Relaxed structures from a DFT study of these cases:
- MoCl5 adsorbed on a full inhibitor layer of aniline (bound by aniline + OH* → C6H6N* + H2O; 3.9 per nm²) on amorphous Ta2O5 with 4.7 OH per nm²
- the reaction [C6H6N]* + MoCl5 → Cl* + [C6H6N]MoCl4* at a full inhibitor layer of aniline (bound by aniline + OH* → C6H6N* + H2O; 3.9 per nm²) on amorphous Ta2O5 with 4.7 OH per nm²
- the reaction MoCl5 → MoCl4* + Cl* at a full inhibitor layer of aniline (bound by aniline + OH* → C6H6N* + H2O; 3.9 per nm²) on amorphous Ta2O5 with 4.7 OH per nm²
- MoCl5 adsorbed on a full inhibitor layer of aniline (bound by aniline + OH* → C6H6N* + H2O; 3.9 per nm²), less one molecule per cell, on amorphous Ta2O5 with 4.7 OH per nm²
- the reaction [C6H6N]* + MoCl5 → Cl* + [C6H6N]MoCl4 at a full inhibitor layer of aniline (bound by aniline + OH* → C6H6N* + H2O; 3.9 per nm²), less one molecule per cell, on amorphous Ta2O5 with 4.7 OH per nm²
- the reaction MoCl5 → MoCl4* + Cl* at a full inhibitor layer of aniline (bound by aniline + OH* → C6H6N* + H2O; 3.9 per nm²), less one molecule per cell, on amorphous Ta2O5 with 4.7 OH per nm²
- the reaction O-H* + MoCl5 → O-MoCl4* + HCl at a full inhibitor layer of aniline (bound by aniline + OH* → C6H6N* + H2O; 3.9 per nm²), less one molecule per cell, on amorphous Ta2O5 with 4.7 OH per nm²

They can include metastable forms and reference structures, such as a clean host or a free molecule. Learned potentials proposed many of the starting structures, and made any amorphous part.

A slab (C30Cl5H37MoN5O61Ta24, net moment 1 μB), relaxed in r2SCAN+rVV10 with the first 49 atoms held:
163
Lattice="11.1278 0 0 -0.443 11.4116 0 0 0 32.5" pbc="T T F"
H 3.724 9.519 6
H 2.882 7.387 6.176
O 2.842 9.295 6.318
O 2.924 6.495 6.567
H 0.595 9.244 6.573
H 1.854 0.684 7.546
O 0.745 9.534 7.479
H 6.773 5.905 7.679
O 9.882 7.999 7.74
O 7.698 6.181 7.752
O 4.599 10.291 7.785
O 2.536 0.328 8.125
O 4.84 5.154 8.054
Ta 2.679 9.712 8.248
Ta 3.183 6.081 8.387
O 7.596 0.341 8.471
O 9.711 10.951 8.577
H 5.228 4.593 8.747
O 1.61 5.16 8.701
O 10.525 2.332 8.774
O 10.202 5.142 8.752
Ta 9.133 6.652 8.841
O 3.209 7.957 8.753
Ta 5.841 0.005 9.033
O 1.934 2.64 8.963
Ta 10.502 9.309 9.037
O 4.866 1.625 9.154
Ta 9.224 1.087 9.33
Ta 0.371 3.85 9.551
O 7.918 2.576 9.663
O 1.227 9.525 9.707
Ta 3.028 1.444 9.814
O 8.508 8.423 9.819
O 3.427 10.754 9.916
O -0.254 7.551 10.129
O 3.652 5.793 10.381
O 8.093 5.995 10.474
O 5.946 4.169 10.618
O 5.814 10.594 10.649
Ta 7.89 4.029 10.814
O 9.86 3.814 10.904
O 9.649 0.663 11.041
O 5.704 8.032 10.97
O 10.435 9.963 11.014
O 1.763 1.004 11.234
O 3.557 2.826 11.165
O 1.224 3.877 11.188
Ta 7.494 7.897 11.373
O 2.809 8.551 11.393
Ta 0.825 8.452 11.547
Ta 4.326 4.604 11.555
Ta 4.375 9.513 11.562
Ta -0.281 11.37 12.291
O 1.364 6.803 12.476
O 7.623 9.357 12.543
O 3.8 11.176 12.51
O -0.072 1.995 12.579
O 8.014 3.495 12.579
Ta 1.93 2.691 12.698
O 1.016 9.989 12.723
O 10.315 8.069 12.76
Ta 10.084 3.626 12.941
O 2.924 4.634 12.944
O 5.411 5.429 12.937
O 9.978 5.46 12.952
O 7.747 6.802 13.005
O 4.829 8.898 13.256
O 9.586 10.935 13.644
H 7.904 1.29 13.663
O 3.529 2.312 13.679
O 1.62 0.862 13.77
O 0.784 3.935 13.799
O 7.483 0.503 14.028
Ta 3.499 0.372 14.067
Ta 1.83 5.893 14.059
Ta 9.706 7.001 14.111
Ta 6.566 5.902 14.341
Ta 7.992 10.097 14.322
O 9.383 3.149 14.695
O 2.994 7.279 14.655
O 0.212 6.527 14.965
O 8.728 8.47 14.965
H 10.646 1.001 15.146
Ta 4.277 8.622 15.121
O 3.084 10.097 15.053
O 8.418 5.675 15.163
O 4.916 0.899 15.254
H 3.397 4.018 15.271
O 5.757 7.224 15.266
O 6.142 9.965 15.262
O 6.386 4.322 15.416
N 2.756 4.721 15.64
Ta 8.163 3.775 15.938
Ta 6.559 0.407 16.057
C 10.658 1.033 16.22
H 1.212 2.355 16.267
N 8.252 10.94 16.335
O 7.388 2.067 16.357
C 0.5 1.794 16.867
H 1.753 9.489 16.876
C 9.718 0.307 16.951
C 2.807 4.768 16.988
H 8.02 10.187 16.993
H 4.407 3.318 17.143
N 4.228 8.47 17.143
H 1.211 6.22 17.189
H 5.088 8.094 17.542
H 9.98 3.624 17.717
C 3.736 3.962 17.705
N 9.057 4.065 17.66
C 1.925 5.603 17.722
N 5.83 0.079 17.842
H 4.777 10.668 17.811
C 2.053 9.29 17.896
H 6.733 5.276 18.115
C 3.32 8.751 18.166
C 9.778 0.364 18.349
C 0.558 1.845 18.256
H 0.208 9.984 18.713
H 1.328 2.424 18.753
C 8.606 4.526 18.893
C 1.181 9.567 18.938
H 8.615 11.212 18.929
C 10.749 1.12 18.99
H 7.611 1.713 18.986
C 7.355 5.135 18.997
Cl 7.079 8.954 19.04
C 5.726 0.683 19.104
C 3.783 4.005 19.081
C 1.979 5.627 19.099
C 3.665 8.477 19.498
H 3.36 11.22 19.506
C 6.733 1.519 19.589
H 4.499 3.391 19.616
H 1.307 6.275 19.648
H 4.645 8.07 19.716
C 2.907 4.836 19.788
Cl 9.83 7.59 19.809
C 4.598 0.435 19.893
H 10.372 3.899 19.949
C 9.396 4.362 20.042
H 10.776 1.131 20.073
C 6.898 5.57 20.231
H 5.918 6.023 20.306
C 1.536 9.307 20.261
C 2.782 8.753 20.53
C 6.624 2.06 20.862
H 2.95 4.87 20.871
Mo 8.205 8.462 21.137
H 0.84 9.519 21.064
C 4.498 0.986 21.161
H 7.425 2.683 21.238
C 8.934 4.8 21.267
C 7.685 5.412 21.373
Cl 8.71 10.622 21.484
H 3.08 8.542 21.551
C 5.515 1.795 21.657
H 3.622 0.772 21.763
H 9.552 4.686 22.149
Cl 6.149 8.233 22.109
H 7.311 5.713 22.342
H 5.449 2.21 22.655
Cl 9.343 7.847 23.071

A slab (C30Cl5H37MoN5O61Ta24, net moment 1 μB), relaxed in r2SCAN+rVV10 with the first 49 atoms held:
163
Lattice="11.1278 0 0 -0.443 11.4116 0 0 0 32.5" pbc="T T F"
H 3.724 9.519 6
H 2.882 7.387 6.176
O 2.842 9.295 6.318
O 2.924 6.495 6.567
H 0.595 9.244 6.573
H 1.854 0.684 7.546
O 0.745 9.534 7.479
H 6.773 5.905 7.679
O 9.882 7.999 7.74
O 7.698 6.181 7.752
O 4.599 10.291 7.785
O 2.536 0.328 8.125
O 4.84 5.154 8.054
Ta 2.679 9.712 8.248
Ta 3.183 6.081 8.387
O 7.596 0.341 8.471
O 9.711 10.951 8.577
H 5.228 4.593 8.747
O 1.61 5.16 8.701
O 10.525 2.332 8.774
O 10.202 5.142 8.752
Ta 9.133 6.652 8.841
O 3.209 7.957 8.753
Ta 5.841 0.005 9.033
O 1.934 2.64 8.963
Ta 10.502 9.309 9.037
O 4.866 1.625 9.154
Ta 9.224 1.087 9.33
Ta 0.371 3.85 9.551
O 7.918 2.576 9.663
O 1.227 9.525 9.707
Ta 3.028 1.444 9.814
O 8.508 8.423 9.819
O 3.427 10.754 9.916
O -0.254 7.551 10.129
O 3.652 5.793 10.381
O 8.093 5.995 10.474
O 5.946 4.169 10.618
O 5.814 10.594 10.649
Ta 7.89 4.029 10.814
O 9.86 3.814 10.904
O 9.649 0.663 11.041
O 5.704 8.032 10.97
O 10.435 9.963 11.014
O 1.763 1.004 11.234
O 3.557 2.826 11.165
O 1.224 3.877 11.188
Ta 7.494 7.897 11.373
O 2.809 8.551 11.393
Ta 4.326 4.606 11.548
Ta 0.823 8.435 11.552
Ta 4.373 9.515 11.564
Ta -0.268 11.366 12.281
O 1.356 6.794 12.472
O 7.63 9.36 12.548
O 3.812 11.178 12.533
O -0.06 1.991 12.582
O 8 3.494 12.577
Ta 1.935 2.695 12.698
O 1.008 9.98 12.726
O 10.3 8.06 12.76
O 2.925 4.623 12.943
O 5.388 5.485 12.905
Ta 10.072 3.605 12.964
O 9.974 5.444 12.96
O 7.737 6.805 12.996
O 4.839 8.897 13.255
O 3.555 2.313 13.68
O 9.597 10.943 13.651
O 1.641 0.858 13.778
H 7.931 1.291 13.768
O 0.787 3.926 13.798
Ta 3.513 0.392 14.087
O 7.481 0.495 14.076
Ta 1.832 5.874 14.069
Ta 9.706 6.982 14.11
Ta 6.543 5.918 14.314
Ta 8.024 10.094 14.32
O 2.983 7.286 14.631
O 9.373 3.131 14.693
O 0.208 6.524 14.966
O 8.716 8.452 14.968
O 3.091 10.094 15.038
O 8.379 5.65 15.124
Ta 4.264 8.614 15.109
H 10.704 0.984 15.229
H 3.308 3.962 15.293
O 6.327 4.291 15.318
O 5.735 7.211 15.292
O 6.145 9.954 15.277
O 4.893 0.88 15.373
N 2.74 4.736 15.637
Ta 8.069 3.758 15.902
Ta 6.559 0.355 16.088
C 10.64 1.071 16.3
N 8.295 10.908 16.342
O 7.424 2.029 16.361
H 1.091 2.513 16.394
H 1.666 9.429 16.745
C 9.693 0.328 17.003
C 0.378 1.931 16.97
C 2.831 4.847 16.988
H 8.101 10.125 16.967
H 1.421 6.481 17.137
N 4.147 8.483 17.135
H 4.24 3.22 17.201
H 6.97 6.336 17.276
N 8.739 4.355 17.648
H 4.9 7.95 17.564
C 3.667 3.974 17.735
C 2.075 5.816 17.687
C 1.977 9.401 17.781
C 7.783 6.578 17.949
N 5.643 11.385 17.966
H 9.352 3.686 18.119
C 3.249 8.917 18.118
H 5.103 10.525 18.086
C 8.739 5.611 18.275
H 7.088 8.579 18.26
C 9.655 0.448 18.398
C 0.324 2.062 18.354
C 7.845 7.842 18.519
H 0.128 10.192 18.491
H 6.511 2.541 18.552
C 1.106 9.822 18.772
H 1.007 2.728 18.868
H 8.484 11.293 18.965
C 10.522 1.306 19.064
C 3.74 4.079 19.108
C 2.165 5.911 19.06
C 6.468 0.499 19.22
C 9.713 5.916 19.23
C 6.701 1.867 19.377
C 8.83 8.151 19.448
H 10.44 5.16 19.509
C 3.599 8.836 19.473
H 1.591 6.671 19.576
H 4.378 3.403 19.666
C 2.995 5.051 19.784
C 9.752 7.173 19.811
H 4.551 8.395 19.758
H 8.862 9.128 19.916
H 10.461 1.382 20.144
C 1.473 9.77 20.115
H 6.044 9.996 20.211
C 6.234 11.059 20.309
C 2.722 9.266 20.459
C 7.183 2.362 20.58
H 10.499 7.39 20.564
H 7.376 3.423 20.685
Cl 6.166 5.903 20.843
H 3.059 5.134 20.862
H 0.787 10.106 20.883
C 7.145 0.15 21.516
H 3.022 9.193 21.497
C 7.415 1.508 21.653
H 6.854 10.88 22.343
H 7.79 1.907 22.587
Cl 8.687 5.037 22.684
Mo 6.995 6.652 22.804
Cl 5.349 8.331 22.786
Cl 8.564 8.264 23.01
Cl 6.219 5.808 24.712

A slab (C30Cl5H37MoN5O61Ta24, net moment 1 μB), relaxed in r2SCAN+rVV10 with the first 49 atoms held:
163
Lattice="11.1278 0 0 -0.443 11.4116 0 0 0 32.5" pbc="T T F"
H 3.724 9.519 6
H 2.882 7.387 6.176
O 2.842 9.295 6.318
O 2.924 6.495 6.567
H 0.595 9.244 6.573
H 1.854 0.684 7.546
O 0.745 9.534 7.479
H 6.773 5.905 7.679
O 9.882 7.999 7.74
O 7.698 6.181 7.752
O 4.599 10.291 7.785
O 2.536 0.328 8.125
O 4.84 5.154 8.054
Ta 2.679 9.712 8.248
Ta 3.183 6.081 8.387
O 7.596 0.341 8.471
O 9.711 10.951 8.577
H 5.228 4.593 8.747
O 1.61 5.16 8.701
O 10.525 2.332 8.774
O 10.202 5.142 8.752
Ta 9.133 6.652 8.841
O 3.209 7.957 8.753
Ta 5.841 0.005 9.033
O 1.934 2.64 8.963
Ta 10.502 9.309 9.037
O 4.866 1.625 9.154
Ta 9.224 1.087 9.33
Ta 0.371 3.85 9.551
O 7.918 2.576 9.663
O 1.227 9.525 9.707
Ta 3.028 1.444 9.814
O 8.508 8.423 9.819
O 3.427 10.754 9.916
O -0.254 7.551 10.129
O 3.652 5.793 10.381
O 8.093 5.995 10.474
O 5.946 4.169 10.618
O 5.814 10.594 10.649
Ta 7.89 4.029 10.814
O 9.86 3.814 10.904
O 9.649 0.663 11.041
O 5.704 8.032 10.97
O 10.435 9.963 11.014
O 1.763 1.004 11.234
O 3.557 2.826 11.165
O 1.224 3.877 11.188
Ta 7.494 7.897 11.373
O 2.809 8.551 11.393
Ta 0.826 8.46 11.544
Ta 4.335 4.612 11.553
Ta 4.378 9.511 11.57
Ta -0.29 11.376 12.288
O 1.376 6.795 12.471
O 7.625 9.362 12.536
O 3.797 11.17 12.547
O -0.06 2.001 12.581
O 8.013 3.506 12.58
Ta 1.946 2.688 12.698
O 1.014 9.997 12.715
O 10.332 8.069 12.769
O 5.407 5.478 12.906
O 10.007 5.463 12.939
Ta 10.085 3.628 12.952
O 2.943 4.607 12.959
O 7.768 6.808 12.992
O 4.826 8.879 13.247
O 9.573 10.942 13.637
O 3.543 2.271 13.692
O 1.605 0.844 13.779
H 7.873 1.281 13.756
O 0.804 3.93 13.806
O 7.433 0.472 14.045
Ta 1.83 5.892 14.04
Ta 3.452 0.338 14.094
Ta 9.711 6.987 14.11
Ta 6.569 5.913 14.327
Ta 7.994 10.077 14.317
O 9.386 3.189 14.692
O 3.025 7.222 14.665
O 0.222 6.523 14.963
O 8.735 8.463 14.964
O 3.041 10.043 15.017
H 10.535 1.051 15.114
O 8.408 5.681 15.145
Ta 4.293 8.607 15.132
O 6.132 9.92 15.231
H 3.403 3.984 15.311
O 5.775 7.225 15.278
O 6.342 4.338 15.372
O 4.803 0.839 15.454
N 2.75 4.682 15.671
Ta 8.107 3.76 15.932
Ta 6.509 0.358 16.04
C 10.565 1.097 16.187
O 7.339 2.066 16.223
H 1.008 2.546 16.188
N 8.245 10.914 16.328
H 1.596 8.974 16.718
C 0.357 1.936 16.806
C 9.683 0.322 16.937
C 2.771 4.724 17.009
H 8.079 10.126 16.963
N 4.214 8.509 17.133
H 4.327 3.226 17.198
H 1.204 6.216 17.168
H 5.104 8.289 17.583
C 3.663 3.888 17.746
N 8.85 4.02 17.716
C 1.893 5.591 17.721
H 3.561 0.466 17.843
H 7.016 5.924 17.799
C 1.896 8.964 17.76
N 5.756 11.354 17.927
H 9.704 3.513 17.958
C 3.238 8.742 18.103
C 0.432 2.006 18.191
C 9.777 0.379 18.333
H 6.501 10.752 18.3
H -0.09 9.315 18.484
H 1.149 2.661 18.671
C 7.068 5.321 18.701
C 4.003 0.539 18.83
C 8.034 4.32 18.819
C 0.948 9.152 18.757
C 10.71 1.2 18.947
H 8.687 11.17 18.94
C 5.366 0.298 19.003
Cl 7.444 8.817 18.983
C 3.685 3.941 19.117
C 1.928 5.628 19.095
C 3.596 8.711 19.456
H 1.27 6.302 19.629
H 4.37 3.313 19.67
H 5.519 6.413 19.691
H 4.639 8.575 19.724
H 2.143 0.923 19.8
C 2.823 4.812 19.801
C 6.253 5.622 19.781
C 3.208 0.793 19.938
H 10.769 1.208 20.03
C 8.166 3.62 20.022
H 8.911 2.838 20.103
C 1.312 9.115 20.1
C 5.918 0.348 20.288
Cl 9.638 6.838 20.336
H 6.977 0.151 20.418
C 2.642 8.891 20.442
H 2.852 4.857 20.883
H 0.566 9.259 20.872
C 6.397 4.942 20.985
C 7.355 3.939 21.099
C 3.754 0.842 21.215
Mo 8.246 8.336 21.316
C 5.116 0.623 21.384
H 2.944 8.873 21.483
Cl 9.078 10.429 21.492
H 5.777 5.202 21.834
H 7.476 3.407 22.034
Cl 6.073 8.257 21.971
H 3.119 1.027 22.073
H 5.557 0.646 22.374
Cl 8.985 7.739 23.421

A slab (C30H37N5O61Ta24), relaxed in r2SCAN+rVV10 with the first 49 atoms held:
157
Lattice="11.1278 0 0 -0.443 11.4116 0 0 0 30" pbc="T T F"
H 3.724 9.519 6
H 2.882 7.387 6.176
O 2.842 9.295 6.318
O 2.924 6.495 6.567
H 0.595 9.244 6.573
H 1.854 0.684 7.546
O 0.745 9.534 7.479
H 6.773 5.905 7.679
O 9.882 7.999 7.74
O 7.698 6.181 7.752
O 4.599 10.291 7.785
O 2.536 0.328 8.125
O 4.84 5.154 8.054
Ta 2.679 9.712 8.248
Ta 3.183 6.081 8.387
O 7.596 0.341 8.471
O 9.711 10.951 8.577
H 5.228 4.593 8.747
O 1.61 5.16 8.701
O 10.525 2.332 8.774
O 10.202 5.142 8.752
Ta 9.133 6.652 8.841
O 3.209 7.957 8.753
Ta 5.841 0.005 9.033
O 1.934 2.64 8.963
Ta 10.502 9.309 9.037
O 4.866 1.625 9.154
Ta 9.224 1.087 9.33
Ta 0.371 3.85 9.551
O 7.918 2.576 9.663
O 1.227 9.525 9.707
Ta 3.028 1.444 9.814
O 8.508 8.423 9.819
O 3.427 10.754 9.916
O -0.254 7.551 10.129
O 3.652 5.793 10.381
O 8.093 5.995 10.474
O 5.946 4.169 10.618
O 5.814 10.594 10.649
Ta 7.89 4.029 10.814
O 9.86 3.814 10.904
O 9.649 0.663 11.041
O 5.704 8.032 10.97
O 10.435 9.963 11.014
O 1.763 1.004 11.234
O 3.557 2.826 11.165
O 1.224 3.877 11.188
Ta 7.494 7.897 11.373
O 2.809 8.551 11.393
Ta 4.323 4.606 11.554
Ta 0.822 8.419 11.563
Ta 4.367 9.517 11.558
Ta -0.268 11.359 12.284
O 1.36 6.811 12.493
O 7.624 9.366 12.544
O 3.799 11.18 12.518
O -0.066 1.988 12.576
O 8.012 3.487 12.575
Ta 1.93 2.694 12.697
O 1.012 9.979 12.729
O 10.286 8.07 12.756
Ta 10.086 3.618 12.935
O 2.915 4.634 12.941
O 5.395 5.459 12.921
O 9.961 5.454 12.954
O 7.73 6.809 13.003
O 4.832 8.914 13.264
H 7.951 1.309 13.724
O 3.542 2.319 13.68
O 9.601 10.947 13.658
O 1.632 0.864 13.778
O 0.772 3.929 13.784
Ta 3.505 0.39 14.073
O 7.51 0.52 14.059
Ta 1.842 5.859 14.112
Ta 9.708 6.989 14.11
Ta 6.545 5.913 14.332
Ta 8.015 10.094 14.307
O 9.39 3.149 14.694
O 2.94 7.349 14.681
O 0.198 6.514 14.977
O 8.731 8.47 14.973
Ta 4.245 8.629 15.101
O 3.077 10.129 15.073
H 10.638 1.026 15.248
O 8.391 5.688 15.155
O 4.923 0.902 15.3
H 3.301 4.004 15.269
O 5.724 7.223 15.268
O 6.169 9.981 15.26
O 6.376 4.295 15.352
N 2.724 4.767 15.618
Ta 8.144 3.78 15.911
Ta 6.573 0.404 16.053
C 10.631 1.044 16.325
O 7.42 2.06 16.351
H 1.12 2.444 16.434
N 8.265 10.915 16.358
H 1.763 9.374 16.917
C 9.707 0.267 17.023
C 0.422 1.838 17.005
C 2.788 4.824 16.996
H 8.024 10.135 16.968
N 4.306 8.551 17.145
H 4.256 3.254 17.152
H 1.333 6.404 17.199
H 5.166 8.148 17.507
N 8.964 4.206 17.644
C 3.637 3.955 17.707
C 1.992 5.723 17.725
H 9.916 3.876 17.81
N 5.938 0.13 17.913
C 2.106 9.249 17.937
H 4.815 10.778 17.943
H 6.4 4.832 17.974
C 3.422 8.825 18.183
C 9.748 0.284 18.424
C 0.446 1.868 18.396
C 8.446 4.991 18.674
C 7.074 5.266 18.711
H 7.715 1.954 18.768
H 0.233 9.832 18.775
H 1.171 2.484 18.917
C 1.241 9.497 18.991
H 8.588 11.102 18.983
C 5.917 0.826 19.13
C 10.668 1.077 19.099
C 3.681 3.984 19.092
C 2.048 5.746 19.111
C 6.908 1.758 19.46
C 3.829 8.667 19.518
H 4.345 3.309 19.617
H 1.445 6.47 19.648
H 10.337 5.281 19.652
C 9.274 5.497 19.68
C 6.543 6.037 19.731
H 4.851 8.365 19.722
C 2.886 4.878 19.806
H 5.471 6.196 19.761
H 3.64 11.321 19.777
C 4.877 0.598 20.04
H 10.672 1.077 20.183
C 1.65 9.321 20.311
C 2.951 8.9 20.564
C 6.868 2.417 20.681
C 8.732 6.272 20.696
C 7.368 6.55 20.728
H 7.642 3.14 20.915
H 2.93 4.903 20.889
H 0.964 9.513 21.127
C 4.852 1.254 21.261
H 9.383 6.659 21.472
H 6.951 7.145 21.531
C 5.85 2.164 21.595
H 3.293 8.768 21.584
H 4.037 1.059 21.948
H 5.829 2.679 22.547

A slab (C30Cl5H37MoN5O61Ta24, net moment 1 μB), relaxed in r2SCAN+rVV10 with the first 49 atoms held:
163
Lattice="11.1278 0 0 -0.443 11.4116 0 0 0 32.5" pbc="T T F"
H 3.724 9.519 6
H 2.882 7.387 6.176
O 2.842 9.295 6.318
O 2.924 6.495 6.567
H 0.595 9.244 6.573
H 1.854 0.684 7.546
O 0.745 9.534 7.479
H 6.773 5.905 7.679
O 9.882 7.999 7.74
O 7.698 6.181 7.752
O 4.599 10.291 7.785
O 2.536 0.328 8.125
O 4.84 5.154 8.054
Ta 2.679 9.712 8.248
Ta 3.183 6.081 8.387
O 7.596 0.341 8.471
O 9.711 10.951 8.577
H 5.228 4.593 8.747
O 1.61 5.16 8.701
O 10.525 2.332 8.774
O 10.202 5.142 8.752
Ta 9.133 6.652 8.841
O 3.209 7.957 8.753
Ta 5.841 0.005 9.033
O 1.934 2.64 8.963
Ta 10.502 9.309 9.037
O 4.866 1.625 9.154
Ta 9.224 1.087 9.33
Ta 0.371 3.85 9.551
O 7.918 2.576 9.663
O 1.227 9.525 9.707
Ta 3.028 1.444 9.814
O 8.508 8.423 9.819
O 3.427 10.754 9.916
O -0.254 7.551 10.129
O 3.652 5.793 10.381
O 8.093 5.995 10.474
O 5.946 4.169 10.618
O 5.814 10.594 10.649
Ta 7.89 4.029 10.814
O 9.86 3.814 10.904
O 9.649 0.663 11.041
O 5.704 8.032 10.97
O 10.435 9.963 11.014
O 1.763 1.004 11.234
O 3.557 2.826 11.165
O 1.224 3.877 11.188
Ta 7.494 7.897 11.373
O 2.809 8.551 11.393
Ta 0.816 8.512 11.505
Ta 4.331 4.612 11.555
Ta 4.385 9.486 11.565
O 1.382 6.729 12.219
Ta -0.312 11.391 12.317
O 7.601 9.377 12.503
O 11.042 2.023 12.62
O 8.039 3.669 12.629
O 3.828 11.093 12.584
Ta 1.986 2.632 12.706
O 10.366 8.014 12.737
O 1.004 9.993 12.73
O 5.47 5.475 12.811
O 7.884 6.757 12.947
O 2.935 4.594 12.996
Ta 10.036 3.582 13.087
O 10.454 5.418 13.11
O 4.771 8.76 13.248
O 3.589 2.169 13.634
O 9.57 11.009 13.641
Ta 1.461 5.76 13.727
O 1.607 0.821 13.774
H 8.028 1.465 14.036
O 0.903 3.79 13.957
Ta 3.459 0.257 14.121
O 7.522 0.644 14.114
Ta 9.645 7.057 14.134
Ta 6.657 5.74 14.261
Ta 7.91 10.162 14.272
O 2.826 6.912 14.581
O 9.334 3.179 14.774
O 8.733 8.552 14.846
Ta 4.096 8.295 15.001
O 3.082 9.893 14.99
O 6.526 4.102 15.108
O 8.491 5.667 15.095
O 0.188 6.651 15.066
O 5.701 7.069 15.071
O 6.179 10.006 15.139
H 10.45 1.245 15.344
O 4.807 0.719 15.44
H 3.808 4.77 15.928
Ta 6.566 0.405 16.071
C 10.714 0.846 16.309
O 7.315 2.09 16.319
Ta 8.164 3.858 16.301
N 8.236 10.85 16.345
H 1.378 2.014 16.43
H 2.445 6.446 16.375
Cl 0.782 8.961 16.575
H 5.067 2.869 16.79
C 0.759 1.27 16.926
C 3.616 4.407 16.933
H 7.978 10.015 16.875
C 9.444 11.324 16.929
Cl 10.558 4.709 17.032
N 4.363 8.079 17.006
H 5.135 7.416 17.073
N 1.967 6.112 17.213
C 4.33 3.335 17.425
Mo 0.205 6.939 17.39
Cl 9.087 7.625 17.548
Cl 6.894 5.414 17.618
C 2.648 5.038 17.734
H 2.704 10.063 17.85
N 6.036 0.024 17.957
H 4.685 10.965 17.967
N 8.606 3.112 18.132
C 1.119 0.787 18.18
C 9.822 10.833 18.184
H 7.903 2.401 18.301
C 3.96 8.372 18.309
C 3.079 9.408 18.628
H 2.023 1.14 18.661
C 4.123 2.899 18.728
H 9.204 10.093 18.675
H 8.507 0.571 18.797
C -0.158 11.282 18.809
C 2.409 4.566 19.036
H 4.717 2.089 19.127
H -0.044 3.026 19.133
H 5.142 6.766 19.119
C 6.45 0.233 19.283
C 9.029 3.563 19.409
C 4.443 7.563 19.353
C 3.165 3.519 19.527
C 7.779 0.518 19.589
H 1.661 5.047 19.648
Cl 0.345 7.196 19.618
C 10.357 3.439 19.819
H 0.074 10.896 19.794
C 2.656 9.578 19.94
H 7.038 4.072 20.023
H 4.49 0.004 20.126
H 1.968 10.382 20.167
C 5.53 0.195 20.338
C 8.076 4.014 20.327
H 3.008 3.174 20.544
C 4.025 7.754 20.658
C 8.186 0.723 20.899
C 3.115 8.76 20.962
H 9.228 0.951 21.094
C 10.724 3.792 21.112
H 0.63 3.68 21.421
H 4.411 7.109 21.438
C 5.939 0.395 21.647
C 8.451 4.368 21.615
C 7.272 0.654 21.942
C 9.778 4.265 22.014
H 2.773 8.908 21.979
H 7.699 4.717 22.313
H 5.202 0.349 22.442
H 7.591 0.814 22.964
H 10.071 4.54 23.02
